Relaxed surfaces of GeAl2Fe3 (P-3m1)

Miller indices refer to the conventional cell with roughly a = 4.1 Å, c = 5.0 Å. A slab's termination, or an adsorbate's site, needn't be the most stable one. Unless it was free, the lattice is the bulk crystal's, which may come from another functional.

A (10-12) slab with H added as an adsorbate (24 Al, 36 Fe, 12 Ge and 1 H atoms, net moment 0.4 μB), relaxed in r2SCAN with the first 36 atoms held:
73
Lattice="8.1565 0 0 0 8.6511 0 0 0 24.682" pbc="T T F"
Al 2.04 2.896 5.495
Al 6.118 2.896 5.495
Ge 2.04 5.738 5.693
Ge 6.118 5.738 5.693
Al 2.04 0.066 5.877
Al 6.118 0.066 5.877
Fe 0.001 7.084 5.914
Fe 4.079 7.084 5.914
Fe 0.001 1.639 5.974
Fe 4.079 1.639 5.974
Fe 0.001 4.304 5.962
Fe 4.079 4.304 5.962
Fe 2.04 1.593 7.942
Fe 6.118 1.593 7.942
Fe 2.04 4.209 7.867
Fe 6.118 4.209 7.867
Fe 2.04 7.204 7.929
Fe 6.118 7.204 7.929
Al 0.001 8.635 7.854
Al 4.079 8.635 7.854
Ge 0.001 2.905 8.131
Ge 4.079 2.905 8.131
Al 0.001 5.799 8.08
Al 4.079 5.799 8.08
Ge 2.04 0.006 9.99
Ge 6.118 0.006 9.99
Fe 0.001 1.356 10.007
Fe 4.079 1.356 10.007
Al 2.04 5.746 9.965
Al 6.118 5.746 9.965
Al 2.04 2.921 10.13
Al 6.118 2.921 10.13
Fe 0.001 4.367 10.075
Fe 4.079 4.367 10.075
Fe 0.001 7.269 10.067
Fe 4.079 7.269 10.067
Al 4.085 2.846 12.002
Al 8.146 2.852 12.031
Fe 6.105 7.213 12.023
Fe 2.038 1.393 12.091
Fe 6.121 1.439 12.097
Fe 6.114 4.335 12.133
Fe 2.045 4.538 12.135
Ge 4.181 5.77 12.117
Ge 8.048 5.782 12.079
Fe 2.052 7.062 12.089
Al 4.101 0.044 12.18
Al 8.139 0.021 12.155
Ge 1.969 2.915 14.018
Al 6.136 8.581 14.018
Ge 6.219 2.9 14.129
Fe 0.017 4.351 14.142
Al 6.125 5.84 14.137
Al 2.06 8.608 14.092
Fe 0.026 1.438 14.241
Fe 4.098 4.179 14.159
Fe 0.044 7.19 14.178
Fe 4.075 7.198 14.179
Fe 4.079 1.628 14.271
Al 2.068 5.776 14.371
Fe 6.086 1.272 16.118
Fe 2.08 1.511 16.216
Fe 2.04 3.936 16.199
Fe 6.201 4.485 16.165
Fe 6.163 7.306 16.208
Al 0.138 5.747 16.279
Al 4.026 5.716 16.259
Fe 2.076 7.368 16.282
Ge 0.058 0.02 16.44
Al 8.022 2.847 16.415
Ge 4.092 8.61 16.445
Al 4.28 2.997 16.497
H 2.572 2.862 17.379

A (10-12) slab with H added as an adsorbate (24 Al, 36 Fe, 12 Ge and 1 H atoms), relaxed in r2SCAN with the first 36 atoms held:
73
Lattice="8.1565 0 0 0 8.6511 0 0 0 24.682" pbc="T T F"
Al 2.04 2.896 5.495
Al 6.118 2.896 5.495
Ge 2.04 5.738 5.693
Ge 6.118 5.738 5.693
Al 2.04 0.066 5.877
Al 6.118 0.066 5.877
Fe 0.001 7.084 5.914
Fe 4.079 7.084 5.914
Fe 0.001 1.639 5.974
Fe 4.079 1.639 5.974
Fe 0.001 4.304 5.962
Fe 4.079 4.304 5.962
Fe 2.04 1.593 7.942
Fe 6.118 1.593 7.942
Fe 2.04 4.209 7.867
Fe 6.118 4.209 7.867
Fe 2.04 7.204 7.929
Fe 6.118 7.204 7.929
Al 0.001 8.635 7.854
Al 4.079 8.635 7.854
Ge 0.001 2.905 8.131
Ge 4.079 2.905 8.131
Al 0.001 5.799 8.08
Al 4.079 5.799 8.08
Ge 2.04 0.006 9.99
Ge 6.118 0.006 9.99
Fe 0.001 1.356 10.007
Fe 4.079 1.356 10.007
Al 2.04 5.746 9.965
Al 6.118 5.746 9.965
Al 2.04 2.921 10.13
Al 6.118 2.921 10.13
Fe 0.001 4.367 10.075
Fe 4.079 4.367 10.075
Fe 0.001 7.269 10.067
Fe 4.079 7.269 10.067
Al 4.077 2.848 12.032
Al 8.148 2.845 12.001
Ge 4.177 5.794 12.025
Fe 6.137 7.205 12.04
Fe 2.043 1.411 12.116
Fe 6.105 1.425 12.062
Fe 6.128 4.37 12.12
Fe 2.035 4.487 12.144
Ge 8.072 5.773 12.148
Fe 2.025 7.071 12.096
Al 4.083 0.017 12.181
Al 8.146 0.047 12.173
Ge 6.028 2.883 13.98
Al 6.074 8.638 14.002
Fe 4.075 4.461 14.133
Al 2.07 8.57 14.127
Fe 0.019 1.594 14.236
Ge 2.122 2.958 14.212
Fe 8.147 4.125 14.204
Al 6.196 5.803 14.234
Fe 4.074 7.039 14.187
Fe 8.135 7.3 14.21
Fe 4.059 1.495 14.256
Al 1.922 5.784 14.265
Fe 6.085 1.488 16.125
Fe 6.187 4.044 16.099
Fe 2.07 1.388 16.182
Fe 6.109 7.459 16.152
Al 4.277 5.719 16.345
Al 7.993 5.804 16.266
Fe 2.039 7.122 16.33
Ge 4.026 8.635 16.349
Ge 0.025 0.055 16.409
Fe 1.98 4.605 16.401
Al 3.959 2.998 16.461
Al 0.108 2.852 16.563
H 1.469 5.893 17.448

A (10-12) slab (24 Al, 36 Fe and 12 Ge atoms, net moment 0.1 μB), relaxed in r2SCAN with the first 36 atoms held:
72
Lattice="8.1565 0 0 0 8.6511 0 0 0 24.682" pbc="T T F"
Al 2.04 2.896 5.495
Al 6.118 2.896 5.495
Ge 2.04 5.738 5.693
Ge 6.118 5.738 5.693
Al 2.04 0.066 5.877
Al 6.118 0.066 5.877
Fe 0.001 7.084 5.914
Fe 4.079 7.084 5.914
Fe 0.001 1.639 5.974
Fe 4.079 1.639 5.974
Fe 0.001 4.304 5.962
Fe 4.079 4.304 5.962
Fe 2.04 1.593 7.942
Fe 6.118 1.593 7.942
Fe 2.04 4.209 7.867
Fe 6.118 4.209 7.867
Fe 2.04 7.204 7.929
Fe 6.118 7.204 7.929
Al 0.001 8.635 7.854
Al 4.079 8.635 7.854
Ge 0.001 2.905 8.131
Ge 4.079 2.905 8.131
Al 0.001 5.799 8.08
Al 4.079 5.799 8.08
Ge 2.04 0.006 9.99
Ge 6.118 0.006 9.99
Fe 0.001 1.356 10.007
Fe 4.079 1.356 10.007
Al 2.04 5.746 9.965
Al 6.118 5.746 9.965
Al 2.04 2.921 10.13
Al 6.118 2.921 10.13
Fe 0.001 4.367 10.075
Fe 4.079 4.367 10.075
Fe 0.001 7.269 10.067
Fe 4.079 7.269 10.067
Al 4.091 2.849 12.028
Al 8.142 2.847 12.012
Ge 4.179 5.794 12.015
Fe 6.141 7.199 12.043
Fe 2.048 1.431 12.11
Fe 6.107 1.42 12.068
Fe 6.127 4.364 12.131
Fe 2.038 4.494 12.15
Fe 2.022 7.057 12.08
Al 4.09 0.007 12.16
Al 8.146 0.048 12.156
Ge 8.072 5.766 12.158
Ge 6.031 2.877 13.999
Al 6.072 8.619 14.016
Ge 2.13 2.898 14.149
Fe 4.068 4.455 14.128
Al 2.083 8.572 14.05
Fe 0.006 4.11 14.206
Al 6.216 5.788 14.239
Fe 4.089 7.031 14.188
Fe 8.134 7.33 14.203
Fe 4.074 1.458 14.26
Fe 0.01 1.555 14.267
Al 1.924 5.836 14.308
Fe 6.121 1.474 16.145
Fe 6.184 4.077 16.131
Fe 2.044 1.318 16.162
Fe 2 4.308 16.214
Al 8.112 5.785 16.241
Fe 6.076 7.365 16.193
Al 4.146 5.657 16.339
Fe 2.078 7.372 16.283
Ge 4.101 0.041 16.453
Al 4.02 2.901 16.499
Ge 8.136 8.637 16.483
Al 0.075 2.832 16.615
